Relaxed structures from a DFT study of these cases:
- RuO4 adsorbed on a full inhibitor layer of butylamine (bound by BuNH2 → C4H10N* + ½ H2; 5.6 per nm²) on bare TiN(100)
- the reaction RuO4 → RuO3* + O* at a full inhibitor layer of butylamine (bound by BuNH2 → C4H10N* + ½ H2; 5.6 per nm²) on bare TiN(100)
- RuO4 adsorbed on a full inhibitor layer of butylamine (bound by BuNH2 → C4H10N* + ½ H2; 5.6 per nm²), less one molecule per cell, on bare TiN(100)

They can include metastable forms and reference structures, such as a clean host or a free molecule. Learned potentials proposed many of the starting structures, and made any amorphous part.

A slab (C40H100N90O4RuTi80), relaxed in r2SCAN+rVV10 with the first 80 atoms held:
315
Lattice="13.3585 0 0 0 13.3585 0 0 0 27.5" pbc="T T F"
N 0 0 6
N 6.679 0 6
Ti 4.676 0.668 6
Ti 11.355 0.668 6
N 2.672 1.336 6
N 9.351 1.336 6
Ti 0.668 2.004 6
Ti 7.347 2.004 6
N 5.343 2.672 6
N 12.023 2.672 6
Ti 3.34 3.34 6
Ti 10.019 3.34 6
N 1.336 4.008 6
N 8.015 4.008 6
Ti 6.011 4.676 6
Ti 12.691 4.676 6
N 4.008 5.343 6
N 10.687 5.343 6
Ti 2.004 6.011 6
Ti 8.683 6.011 6
N 0 6.679 6
N 6.679 6.679 6
Ti 4.676 7.347 6
Ti 11.355 7.347 6
N 2.672 8.015 6
N 9.351 8.015 6
Ti 0.668 8.683 6
Ti 7.347 8.683 6
N 5.343 9.351 6
N 12.023 9.351 6
Ti 3.34 10.019 6
Ti 10.019 10.019 6
N 1.336 10.687 6
N 8.015 10.687 6
Ti 6.011 11.355 6
Ti 12.691 11.355 6
N 4.008 12.023 6
N 10.687 12.023 6
Ti 2.004 12.691 6
Ti 8.683 12.691 6
Ti 0 0 8.112
Ti 6.679 0 8.112
N 4.676 0.668 8.112
N 11.355 0.668 8.112
Ti 2.672 1.336 8.112
Ti 9.351 1.336 8.112
N 0.668 2.004 8.112
N 7.347 2.004 8.112
Ti 5.343 2.672 8.112
Ti 12.023 2.672 8.112
N 3.34 3.34 8.112
N 10.019 3.34 8.112
Ti 1.336 4.008 8.112
Ti 8.015 4.008 8.112
N 6.011 4.676 8.112
N 12.691 4.676 8.112
Ti 4.008 5.343 8.112
Ti 10.687 5.343 8.112
N 2.004 6.011 8.112
N 8.683 6.011 8.112
Ti 0 6.679 8.112
Ti 6.679 6.679 8.112
N 4.676 7.347 8.112
N 11.355 7.347 8.112
Ti 2.672 8.015 8.112
Ti 9.351 8.015 8.112
N 0.668 8.683 8.112
N 7.347 8.683 8.112
Ti 5.343 9.351 8.112
Ti 12.023 9.351 8.112
N 3.34 10.019 8.112
N 10.019 10.019 8.112
Ti 1.336 10.687 8.112
Ti 8.015 10.687 8.112
N 6.011 11.355 8.112
N 12.691 11.355 8.112
Ti 4.008 12.023 8.112
Ti 10.687 12.023 8.112
N 2.004 12.691 8.112
N 8.683 12.691 8.112
Ti 4.666 0.673 10.232
Ti 11.361 0.667 10.228
N 9.352 1.33 10.232
Ti 0.681 2.006 10.235
Ti 7.345 1.993 10.218
N 5.343 2.674 10.234
N 12.026 2.668 10.246
Ti 10.015 3.331 10.228
Ti 3.345 3.354 10.234
N 1.338 4.01 10.238
N 8.016 4.004 10.241
Ti 6.014 4.68 10.219
Ti 12.69 4.667 10.228
N 4.005 5.348 10.246
N 10.689 5.346 10.242
Ti 1.997 6.018 10.234
Ti 8.689 6.016 10.226
N 0 6.682 10.245
N 6.68 6.68 10.234
Ti 4.673 7.341 10.228
Ti 11.368 7.368 10.248
N 2.662 8.021 10.243
Ti 0.639 8.703 10.245
Ti 7.33 8.688 10.231
N 5.342 9.351 10.244
Ti 3.352 10.018 10.234
Ti 10.04 10.005 10.245
N 1.339 10.689 10.246
N 8.02 10.681 10.246
Ti 12.68 11.333 10.247
Ti 6.006 11.359 10.227
N 4.007 12.024 10.237
N 10.685 12.019 10.249
Ti 2.005 12.686 10.238
Ti 8.678 12.683 10.224
N 0.002 13.354 10.243
N 6.675 13.356 10.241
N 2.675 1.34 10.253
N 9.35 8.015 10.255
N 12.016 9.352 10.276
Ti 0.01 0.003 12.229
Ti 9.343 1.331 12.213
Ti 5.349 2.682 12.215
Ti 1.347 4.009 12.221
Ti 10.681 5.322 12.229
Ti 6.672 6.677 12.218
Ti 2.669 8.019 12.225
Ti 8.004 10.686 12.222
Ti 4.017 12.028 12.224
N 11.36 0.676 12.294
N 7.346 1.987 12.274
N 10.003 3.328 12.349
N 3.361 3.378 12.338
N 6.018 4.673 12.305
N 12.694 4.653 12.29
N 1.991 6.016 12.33
N 8.676 5.993 12.284
N 4.668 7.34 12.314
N 11.36 7.312 12.313
N 0.686 8.701 12.301
N 7.318 8.691 12.346
N 3.368 10.022 12.336
N 6.016 11.361 12.311
N 12.7 11.381 12.301
N 2.013 12.686 12.315
N 8.67 12.684 12.313
N 4.671 0.681 12.361
N 0.686 2.006 12.361
N 9.978 10.024 12.356
Ti 7.987 3.988 12.547
Ti 12.017 9.363 12.523
Ti 6.683 0.001 12.592
Ti 2.692 1.334 12.624
Ti 12.022 2.688 12.589
Ti 4.022 5.351 12.627
Ti -0.001 6.659 12.593
Ti 9.33 7.978 12.596
Ti 5.339 9.348 12.638
Ti 1.352 10.689 12.604
Ti 10.682 12.058 12.594
O 11.994 9.378 14.368
N 6.764 0.031 14.492
N 2.698 1.382 14.529
N 12.008 2.736 14.5
N 7.796 3.851 14.456
N 4.142 5.556 14.529
N 0.004 6.663 14.463
N 9.315 7.646 14.453
N 1.401 10.709 14.489
N 10.83 12.256 14.464
N 5.299 9.356 14.553
H 9.338 5.581 14.689
H 12.292 0.347 14.757
H 4.155 6.545 14.777
H 12.6 7.23 14.836
H 6.303 0.818 14.94
H 1.783 1.652 14.878
H 11.153 2.398 14.933
H 7.118 4.446 14.922
H 0.6 10.256 14.927
H 8.673 2.022 14.966
H 4.508 9.848 14.962
H 3.176 11.652 15.022
H 10.224 11.656 15.03
H 0.414 3.661 15.107
H 9.177 8.464 15.054
H 7.693 11.612 15.068
H 1.607 5.567 15.201
C 9.678 6.475 15.229
H 10.77 6.406 15.335
C 11.897 12.815 15.271
C 8.523 3.029 15.399
H 6.539 7.868 15.357
H 12.723 12.098 15.366
H 4.508 1.825 15.502
C 13.019 2.967 15.506
H 4.713 3.791 15.478
H 2.447 7.768 15.503
C 2.193 11.416 15.465
C 7.517 12.624 15.461
C 3.616 1.189 15.634
H 9.529 3.443 15.579
C 0.871 6.298 15.55
C 6.224 8.898 15.583
H 7.152 9.491 15.572
H 8.518 13.056 15.616
H 3.996 0.158 15.652
H 0.192 2.029 15.742
C 4.238 4.747 15.729
H 1.739 12.395 15.692
H 3.238 4.497 16.119
C 1.595 7.502 16.147
H 0.92 8.358 16.123
Ru 11.475 9.429 16.127
O 9.821 9.996 16.176
H 0.275 5.832 16.341
H 6.038 5.675 16.373
H 8.006 6.199 16.545
H 10.767 0.717 16.604
H 6.814 2.458 16.564
H 11.983 4.489 16.597
C 9.056 6.506 16.622
H 2.96 9.741 16.575
H 5.841 12.016 16.639
C 7.804 2.904 16.731
O 11.734 7.815 16.711
C 11.416 13.193 16.668
C 12.442 3.518 16.804
C 5.05 5.465 16.801
C 2.36 10.633 16.761
C 6.796 12.531 16.796
H 2.595 2.546 16.94
H 4.649 8.434 16.949
C 2.958 1.512 16.968
H 4.589 6.442 16.975
H 9.049 7.546 16.962
C 5.615 8.95 16.98
O 12.603 10.444 16.966
H 10.788 12.373 17.036
H 6.541 0.188 17.126
H 2.064 0.883 17.06
H 11.627 2.852 17.117
H 7.624 3.917 17.109
H 1.367 10.289 17.062
H 5.39 9.991 17.235
H 13.132 0.93 17.373
H 8.705 1.084 17.435
H 9.774 4.62 17.395
H 7.872 10.829 17.538
C 2.033 7.242 17.584
C 12.529 0.072 17.678
H 0.876 4.336 17.681
C 9.768 5.675 17.677
H 10.809 6.001 17.706
H 2.422 6.223 17.651
H 6.768 7.318 17.744
H 3.988 11.712 17.669
H 13.189 12.559 17.677
C 8.559 2.109 17.785
H 9.562 2.533 17.906
H 5.592 3.736 17.949
H 2.864 7.901 17.853
C 2.952 11.442 17.898
C 7.602 11.832 17.88
C 0.08 3.633 17.951
H 2.401 12.382 17.976
H 8.557 12.352 18.018
H 4.369 0.357 18.112
H 0.57 2.667 18.106
C 5.225 4.747 18.135
C 6.484 8.322 18.063
C 3.841 1.31 18.193
H 4.615 2.081 18.212
H 7.422 8.878 18.156
H 0.051 6.804 18.358
H 3.144 4.218 18.521
C 0.909 7.433 18.593
H 0.551 8.465 18.578
H 6.024 5.251 18.688
H 6.841 1.694 19.045
C 3.993 4.681 19.027
C 11.983 0.299 19.081
H 11.263 1.123 19.095
C 7.852 2.101 19.134
H 12.293 5.041 19.147
H 8.101 5.538 19.068
C 9.152 5.84 19.059
H 5.887 11.28 19.09
H 3.394 9.752 19.187
C 2.883 10.716 19.233
C 6.858 11.768 19.206
C 12.783 4.072 19.254
H 4.862 7.664 19.342
H 3.683 5.674 19.354
H 9.196 6.885 19.377
C 5.798 8.225 19.418
H 11.466 12.763 19.437
H 2.323 0.525 19.528
C 3.05 1.34 19.495
H 7.767 3.113 19.535
H 1.844 10.523 19.509
H 2.498 2.275 19.606
H 12.024 3.35 19.567
H 1.241 7.196 19.607
H 6.672 12.77 19.602
H 12.775 0.537 19.794
H 9.675 5.239 19.806
H 5.56 9.207 19.827
H 8.392 1.493 19.863
H 4.202 4.089 19.921
H 7.421 11.212 19.958
H 3.344 11.299 20.034
H 0.157 4.157 20.059
H 6.434 7.71 20.141
H 3.705 1.236 20.363

A slab (C40H100N90Ti80), relaxed in r2SCAN+rVV10 with the first 80 atoms held:
310
Lattice="13.3585 0 0 0 13.3585 0 0 0 27.5" pbc="T T F"
N 0 0 6
N 6.679 0 6
Ti 4.676 0.668 6
Ti 11.355 0.668 6
N 2.672 1.336 6
N 9.351 1.336 6
Ti 0.668 2.004 6
Ti 7.347 2.004 6
N 5.343 2.672 6
N 12.023 2.672 6
Ti 3.34 3.34 6
Ti 10.019 3.34 6
N 1.336 4.008 6
N 8.015 4.008 6
Ti 6.011 4.676 6
Ti 12.691 4.676 6
N 4.008 5.343 6
N 10.687 5.343 6
Ti 2.004 6.011 6
Ti 8.683 6.011 6
N 0 6.679 6
N 6.679 6.679 6
Ti 4.676 7.347 6
Ti 11.355 7.347 6
N 2.672 8.015 6
N 9.351 8.015 6
Ti 0.668 8.683 6
Ti 7.347 8.683 6
N 5.343 9.351 6
N 12.023 9.351 6
Ti 3.34 10.019 6
Ti 10.019 10.019 6
N 1.336 10.687 6
N 8.015 10.687 6
Ti 6.011 11.355 6
Ti 12.691 11.355 6
N 4.008 12.023 6
N 10.687 12.023 6
Ti 2.004 12.691 6
Ti 8.683 12.691 6
Ti 0 0 8.112
Ti 6.679 0 8.112
N 4.676 0.668 8.112
N 11.355 0.668 8.112
Ti 2.672 1.336 8.112
Ti 9.351 1.336 8.112
N 0.668 2.004 8.112
N 7.347 2.004 8.112
Ti 5.343 2.672 8.112
Ti 12.023 2.672 8.112
N 3.34 3.34 8.112
N 10.019 3.34 8.112
Ti 1.336 4.008 8.112
Ti 8.015 4.008 8.112
N 6.011 4.676 8.112
N 12.691 4.676 8.112
Ti 4.008 5.343 8.112
Ti 10.687 5.343 8.112
N 2.004 6.011 8.112
N 8.683 6.011 8.112
Ti 0 6.679 8.112
Ti 6.679 6.679 8.112
N 4.676 7.347 8.112
N 11.355 7.347 8.112
Ti 2.672 8.015 8.112
Ti 9.351 8.015 8.112
N 0.668 8.683 8.112
N 7.347 8.683 8.112
Ti 5.343 9.351 8.112
Ti 12.023 9.351 8.112
N 3.34 10.019 8.112
N 10.019 10.019 8.112
Ti 1.336 10.687 8.112
Ti 8.015 10.687 8.112
N 6.011 11.355 8.112
N 12.691 11.355 8.112
Ti 4.008 12.023 8.112
Ti 10.687 12.023 8.112
N 2.004 12.691 8.112
N 8.683 12.691 8.112
N 0.003 0.002 10.238
Ti 4.664 0.675 10.236
Ti 11.36 0.676 10.231
N 9.35 1.333 10.234
Ti 0.684 1.999 10.237
Ti 7.344 1.999 10.226
N 5.344 2.675 10.237
Ti 10.012 3.338 10.235
Ti 3.347 3.355 10.235
N 1.338 4.006 10.239
Ti 6.019 4.678 10.227
Ti 12.688 4.656 10.23
N 10.687 5.339 10.237
Ti 1.995 6.015 10.231
Ti 8.687 6.018 10.237
N -0.001 6.678 10.25
N 6.68 6.68 10.238
Ti 4.671 7.338 10.227
Ti 11.358 7.34 10.231
N 2.671 8.017 10.231
Ti 0.67 8.7 10.222
Ti 7.333 8.685 10.235
N 5.345 9.35 10.249
N 12.02 9.351 10.231
Ti 3.356 10.019 10.226
Ti 10.009 10.007 10.229
N 1.337 10.69 10.249
N 8.012 10.684 10.237
Ti 6.013 11.361 10.227
Ti 12.677 11.365 10.228
N 4.008 12.025 10.238
N 10.683 12.021 10.25
Ti 2.002 12.679 10.238
Ti 8.687 12.684 10.23
N 6.676 0.001 10.251
N 2.675 1.337 10.26
N 12.025 2.667 10.253
N 8.017 4.009 10.252
N 4.007 5.346 10.252
N 9.347 8.013 10.255
Ti 9.346 1.33 12.215
Ti 5.348 2.687 12.218
Ti 1.344 4.01 12.22
Ti 10.689 5.33 12.225
Ti 6.681 6.684 12.222
Ti 2.667 8.02 12.212
Ti 12.015 9.358 12.211
Ti 8.004 10.683 12.215
Ti 4.016 12.022 12.223
Ti 0.003 13.355 12.225
N 11.355 0.668 12.306
N 7.349 2.001 12.301
N 10.011 3.332 12.339
N 3.357 3.377 12.339
N 12.69 4.642 12.314
N 6.022 4.676 12.322
N 1.982 6.021 12.338
N 8.687 6.023 12.339
N 4.669 7.339 12.309
N 11.362 7.342 12.315
N 0.671 8.704 12.304
N 3.365 10.021 12.311
N 10.005 10.008 12.323
N 6.016 11.361 12.313
N 12.677 11.361 12.321
N 2.002 12.665 12.349
N 8.682 12.68 12.339
N 4.666 0.681 12.363
N 0.689 2.003 12.351
N 7.324 8.69 12.361
Ti -0.001 6.676 12.54
Ti 6.677 0.001 12.573
Ti 2.689 1.327 12.612
Ti 12.029 2.666 12.603
Ti 8.007 4 12.574
Ti 4.016 5.355 12.606
Ti 9.359 8.011 12.597
Ti 5.326 9.347 12.6
Ti 1.337 10.676 12.57
Ti 10.687 12.028 12.568
N 13.213 6.696 14.446
N 6.709 0.046 14.496
N 2.666 1.403 14.533
N 12.002 2.506 14.524
N 7.945 3.943 14.498
N 4.085 5.554 14.527
N 9.46 8.03 14.529
N 5.163 9.366 14.529
N 1.376 10.492 14.486
N 10.73 12.046 14.494
H 11.243 1.907 14.843
H 4.067 6.532 14.813
H 12.382 7.178 14.769
H 0.989 9.618 14.828
H 6.288 0.87 14.915
H 1.826 1.87 14.858
H 4.342 9.849 14.882
H 8.764 2.093 15.005
H 7.382 4.645 14.97
H 10.019 6.083 15.004
H 9.338 8.941 14.967
H 9.865 11.839 14.981
H 12.508 12.998 15.041
H 7.605 11.631 15.096
H 1.408 5.538 15.188
H 0.326 3.456 15.286
H 3.005 11.519 15.33
C 8.636 3.099 15.446
H 4.723 3.768 15.383
H 6.361 7.883 15.393
C 11.816 12.231 15.43
C 9.938 7.067 15.49
H 12.424 11.317 15.529
C 7.414 12.643 15.492
H 3.919 0.1 15.599
C 3.549 1.133 15.646
H 4.455 1.765 15.598
C 12.939 2.714 15.6
H 9.653 3.47 15.646
C 0.623 6.21 15.557
C 6.01 8.903 15.61
C 1.95 11.277 15.556
H 1.451 12.256 15.634
C 4.203 4.688 15.68
H 2.099 7.746 15.712
H 6.93 9.509 15.686
H 8.406 13.081 15.706
H 0.133 1.785 15.826
H 10.952 7.323 15.849
H 3.212 4.368 16.05
H 13.348 5.628 16.243
C 1.278 7.352 16.325
H 5.963 5.632 16.402
H 0.543 8.16 16.417
H 8.089 6.539 16.455
H 6.897 2.516 16.556
H 5.708 11.998 16.62
H 10.733 0.228 16.689
H 11.757 4.127 16.702
C 9.071 6.935 16.736
C 7.876 2.971 16.758
C 4.976 5.371 16.803
H 2.411 9.603 16.809
C 6.65 12.53 16.804
C 11.311 12.661 16.8
C 12.269 3.176 16.89
H 4.362 8.351 16.856
C 1.88 10.555 16.894
H 1.963 0.745 17.022
C 2.859 1.377 16.983
H 2.495 2.412 17.002
H 4.483 6.323 17.026
C 5.295 8.919 16.957
H 6.372 0.183 17.128
H 11.485 2.45 17.139
H 7.67 3.982 17.131
H 8.894 7.939 17.144
H 0.831 10.304 17.097
H 4.994 9.949 17.187
H 10.603 11.901 17.161
H 9.828 5.041 17.412
H 13.099 0.27 17.486
H 8.827 1.179 17.465
H 7.744 10.85 17.571
H 2.197 5.953 17.653
C 1.758 6.951 17.712
C 8.602 2.184 17.838
H 0.633 4.046 17.847
C 9.717 6.059 17.8
H 6.487 7.363 17.828
C 12.4 12.863 17.841
H 5.49 3.573 17.856
H 3.52 11.492 17.902
C 7.438 11.847 17.911
H 12.982 11.941 17.942
H 9.568 2.659 18.039
H 10.736 6.424 17.983
H 2.56 7.617 18.045
H 4.188 0.136 18.131
C 13.211 3.31 18.079
C 5.15 4.582 18.097
C 6.116 8.351 18.108
C 2.448 11.334 18.063
H 1.995 12.327 18.086
H 8.365 12.402 18.093
C 3.72 1.12 18.212
H 4.541 1.842 18.235
H 0.372 2.36 18.24
H 7.006 8.97 18.264
H 13.148 6.367 18.41
H 3.068 4.057 18.482
H 5.963 5.036 18.673
C 0.638 6.968 18.743
H 0.278 7.989 18.9
H 6.834 1.627 18.969
C 3.923 4.503 18.995
H 7.939 5.638 18.968
H 5.701 11.215 19.044
H 11.209 0.796 19.106
C 7.812 2.085 19.136
C 8.95 6.027 19.114
H 11.943 4.651 19.225
C 6.647 11.737 19.208
C 11.837 13.265 19.197
H 3.623 5.492 19.345
H 4.464 7.597 19.289
C 12.484 3.711 19.356
C 5.339 8.24 19.412
H 2.623 9.627 19.392
C 2.221 10.643 19.399
C 2.933 1.2 19.516
H 8.856 7.03 19.538
H 2.154 0.435 19.555
H 2.442 2.168 19.626
H 11.753 2.952 19.643
H 7.64 3.076 19.564
H 1.152 10.571 19.62
H 11.214 12.467 19.612
H 6.409 12.728 19.602
H 0.962 6.573 19.708
H 4.984 9.215 19.753
H 12.626 0.126 19.919
H 8.338 1.485 19.882
H 4.132 3.89 19.874
H 9.444 5.393 19.853
H 7.197 11.194 19.979
H 13.176 3.84 20.191
H 5.954 7.813 20.206
H 2.694 11.185 20.221
H 3.581 1.056 20.384

A slab (C40H100N90O4RuTi80, net moment 1.9 μB), relaxed in r2SCAN+rVV10 with the first 80 atoms held:
315
Lattice="13.3585 0 0 0 13.3585 0 0 0 27.5" pbc="T T F"
N 0 0 6
N 6.679 0 6
Ti 4.676 0.668 6
Ti 11.355 0.668 6
N 2.672 1.336 6
N 9.351 1.336 6
Ti 0.668 2.004 6
Ti 7.347 2.004 6
N 5.343 2.672 6
N 12.023 2.672 6
Ti 3.34 3.34 6
Ti 10.019 3.34 6
N 1.336 4.008 6
N 8.015 4.008 6
Ti 6.011 4.676 6
Ti 12.691 4.676 6
N 4.008 5.343 6
N 10.687 5.343 6
Ti 2.004 6.011 6
Ti 8.683 6.011 6
N 0 6.679 6
N 6.679 6.679 6
Ti 4.676 7.347 6
Ti 11.355 7.347 6
N 2.672 8.015 6
N 9.351 8.015 6
Ti 0.668 8.683 6
Ti 7.347 8.683 6
N 5.343 9.351 6
N 12.023 9.351 6
Ti 3.34 10.019 6
Ti 10.019 10.019 6
N 1.336 10.687 6
N 8.015 10.687 6
Ti 6.011 11.355 6
Ti 12.691 11.355 6
N 4.008 12.023 6
N 10.687 12.023 6
Ti 2.004 12.691 6
Ti 8.683 12.691 6
Ti 0 0 8.112
Ti 6.679 0 8.112
N 4.676 0.668 8.112
N 11.355 0.668 8.112
Ti 2.672 1.336 8.112
Ti 9.351 1.336 8.112
N 0.668 2.004 8.112
N 7.347 2.004 8.112
Ti 5.343 2.672 8.112
Ti 12.023 2.672 8.112
N 3.34 3.34 8.112
N 10.019 3.34 8.112
Ti 1.336 4.008 8.112
Ti 8.015 4.008 8.112
N 6.011 4.676 8.112
N 12.691 4.676 8.112
Ti 4.008 5.343 8.112
Ti 10.687 5.343 8.112
N 2.004 6.011 8.112
N 8.683 6.011 8.112
Ti 0 6.679 8.112
Ti 6.679 6.679 8.112
N 4.676 7.347 8.112
N 11.355 7.347 8.112
Ti 2.672 8.015 8.112
Ti 9.351 8.015 8.112
N 0.668 8.683 8.112
N 7.347 8.683 8.112
Ti 5.343 9.351 8.112
Ti 12.023 9.351 8.112
N 3.34 10.019 8.112
N 10.019 10.019 8.112
Ti 1.336 10.687 8.112
Ti 8.015 10.687 8.112
N 6.011 11.355 8.112
N 12.691 11.355 8.112
Ti 4.008 12.023 8.112
Ti 10.687 12.023 8.112
N 2.004 12.691 8.112
N 8.683 12.691 8.112
Ti 4.666 0.673 10.231
Ti 11.36 0.666 10.228
N 9.351 1.33 10.231
Ti 0.681 2.004 10.236
Ti 7.344 1.993 10.217
N 5.343 2.674 10.233
N 12.025 2.668 10.247
Ti 10.014 3.332 10.23
Ti 3.345 3.354 10.234
N 1.338 4.009 10.237
N 8.016 4.005 10.242
Ti 6.014 4.679 10.218
Ti 12.691 4.666 10.227
N 4.005 5.348 10.246
N 10.689 5.347 10.243
Ti 1.997 6.018 10.233
Ti 8.689 6.017 10.225
N 0 6.681 10.243
N 6.68 6.68 10.234
Ti 4.672 7.341 10.228
Ti 11.369 7.369 10.245
N 2.662 8.021 10.244
Ti 0.638 8.704 10.239
Ti 7.33 8.688 10.232
N 5.342 9.35 10.243
Ti 3.353 10.018 10.232
Ti 10.041 10.005 10.239
N 1.34 10.689 10.245
N 8.021 10.681 10.247
Ti 12.679 11.332 10.242
Ti 6.007 11.359 10.227
N 4.008 12.024 10.237
N 10.684 12.019 10.249
Ti 2.005 12.686 10.236
Ti 8.677 12.683 10.224
N 0.002 13.353 10.244
N 6.675 13.356 10.241
N 2.675 1.34 10.253
N 9.35 8.016 10.255
N 12.017 9.352 10.283
Ti 0.012 0.005 12.229
Ti 9.342 1.332 12.213
Ti 5.349 2.682 12.214
Ti 1.347 4.008 12.222
Ti 10.681 5.319 12.23
Ti 6.672 6.677 12.217
Ti 2.672 8.018 12.225
Ti 8.002 10.686 12.224
Ti 4.018 12.028 12.224
N 11.358 0.674 12.295
N 7.345 1.986 12.273
N 10.002 3.33 12.35
N 3.36 3.377 12.338
N 6.017 4.673 12.304
N 12.694 4.653 12.288
N 1.992 6.016 12.328
N 8.676 5.995 12.284
N 4.667 7.339 12.314
N 11.365 7.322 12.312
N 0.682 8.703 12.297
N 7.317 8.691 12.345
N 3.369 10.021 12.333
N 6.017 11.359 12.31
N 12.698 11.371 12.297
N 2.013 12.687 12.312
N 8.668 12.685 12.314
N 4.671 0.681 12.361
N 0.684 2.004 12.362
N 9.986 10.021 12.359
Ti 7.984 3.988 12.544
Ti 6.682 0.001 12.593
Ti 2.691 1.334 12.623
Ti 12.021 2.688 12.587
Ti 4.022 5.35 12.627
Ti -0.001 6.662 12.584
Ti 9.33 7.978 12.598
Ti 5.34 9.347 12.639
Ti 12.016 9.365 12.576
Ti 1.353 10.688 12.591
Ti 10.681 12.06 12.593
O 12.043 9.383 14.401
N 6.751 0.022 14.492
N 2.694 1.383 14.529
N 12.006 2.743 14.498
N 7.784 3.848 14.453
N 4.144 5.556 14.529
N 0.003 6.664 14.455
N 9.322 7.641 14.451
N 1.41 10.714 14.477
N 10.833 12.249 14.462
N 5.302 9.355 14.553
H 12.288 0.349 14.747
H 9.308 5.576 14.685
H 4.162 6.546 14.775
H 12.6 7.235 14.824
H 6.287 0.806 14.944
H 1.775 1.64 14.878
H 11.151 2.407 14.934
H 7.095 4.432 14.917
H 0.61 10.251 14.907
H 8.664 2.019 14.962
H 9.225 8.467 15.05
H 4.511 9.847 14.963
H 10.246 11.625 15.024
H 3.186 11.656 15.015
H 0.41 3.675 15.099
H 7.696 11.609 15.063
H 1.607 5.57 15.193
C 9.666 6.462 15.224
H 10.757 6.373 15.326
C 11.896 12.819 15.266
C 8.513 3.026 15.395
H 6.543 7.868 15.359
H 12.725 12.106 15.366
H 4.504 1.829 15.497
C 13.018 2.981 15.501
H 4.708 3.791 15.481
C 0.872 6.303 15.541
H 2.45 7.77 15.485
C 2.2 11.421 15.454
C 7.515 12.621 15.457
C 3.613 1.193 15.633
H 9.519 3.443 15.574
C 6.228 8.898 15.584
H 7.156 9.49 15.572
H 8.516 13.059 15.604
H 3.993 0.162 15.653
H 0.194 2.045 15.739
C 4.237 4.749 15.73
H 1.747 12.401 15.679
H 3.236 4.505 16.121
C 1.601 7.507 16.133
H 0.927 8.364 16.111
Ru 11.489 9.426 16.19
O 9.821 9.979 16.165
H 0.278 5.841 16.336
H 6.041 5.67 16.373
H 7.995 6.201 16.544
H 10.76 0.727 16.586
H 6.807 2.453 16.563
H 11.985 4.506 16.591
C 9.047 6.502 16.619
H 2.961 9.744 16.567
H 5.851 12.003 16.644
C 7.797 2.901 16.729
O 11.726 7.793 16.713
C 11.412 13.206 16.66
C 12.441 3.534 16.798
C 5.052 5.467 16.801
C 2.362 10.639 16.751
C 6.804 12.523 16.797
H 2.594 2.552 16.939
H 4.652 8.434 16.949
C 2.956 1.518 16.968
H 4.596 6.446 16.971
H 9.046 7.544 16.956
C 5.618 8.951 16.98
O 12.577 10.474 17.027
H 10.786 12.388 17.034
H 6.545 0.18 17.127
H 2.063 0.889 17.062
H 11.624 2.871 17.112
H 7.616 3.914 17.106
H 1.369 10.298 17.053
H 5.392 9.992 17.235
H 13.126 0.954 17.352
H 8.704 1.083 17.429
H 9.759 4.613 17.392
H 7.898 10.83 17.531
H 2.431 6.224 17.63
C 2.048 7.245 17.567
C 12.524 0.099 17.667
H 0.882 4.342 17.673
C 9.755 5.669 17.674
H 10.797 5.991 17.706
H 6.772 7.321 17.746
H 3.991 11.718 17.656
H 13.186 12.587 17.676
C 8.555 2.107 17.781
H 2.884 7.899 17.831
H 9.556 2.534 17.901
C 0.079 3.647 17.946
C 2.956 11.447 17.887
C 7.618 11.829 17.877
H 5.593 3.742 17.957
H 2.405 12.387 17.968
H 8.568 12.358 18.015
H 4.373 0.366 18.108
H 0.561 2.678 18.107
C 5.223 4.752 18.138
C 6.485 8.323 18.065
C 3.843 1.317 18.19
H 4.616 2.09 18.208
H 7.422 8.881 18.161
H 0.066 6.822 18.352
H 3.141 4.221 18.519
C 0.933 7.441 18.585
H 0.587 8.477 18.583
H 6.018 5.261 18.692
H 6.84 1.683 19.042
C 3.988 4.687 19.026
C 11.979 0.342 19.068
H 11.265 1.169 19.077
C 7.85 2.094 19.13
H 12.307 5.074 19.134
H 8.089 5.529 19.067
C 9.139 5.833 19.056
H 5.91 11.259 19.086
C 12.785 4.1 19.245
H 3.401 9.756 19.174
C 2.892 10.721 19.222
C 6.876 11.755 19.204
H 3.675 5.681 19.349
H 4.86 7.662 19.338
H 9.18 6.879 19.374
C 5.796 8.222 19.418
H 11.459 12.811 19.433
H 2.334 0.524 19.531
C 3.055 1.344 19.494
H 7.76 3.105 19.533
H 1.854 10.53 19.504
H 2.497 2.276 19.604
H 12.017 3.388 19.56
H 1.27 7.191 19.594
H 6.681 12.754 19.601
H 12.774 0.581 19.778
H 9.665 5.235 19.803
H 5.558 9.203 19.83
H 8.393 1.487 19.857
H 4.196 4.098 19.922
H 7.444 11.202 19.954
H 3.358 11.303 20.021
H 0.158 4.18 20.051
H 6.431 7.704 20.141
H 3.713 1.246 20.36
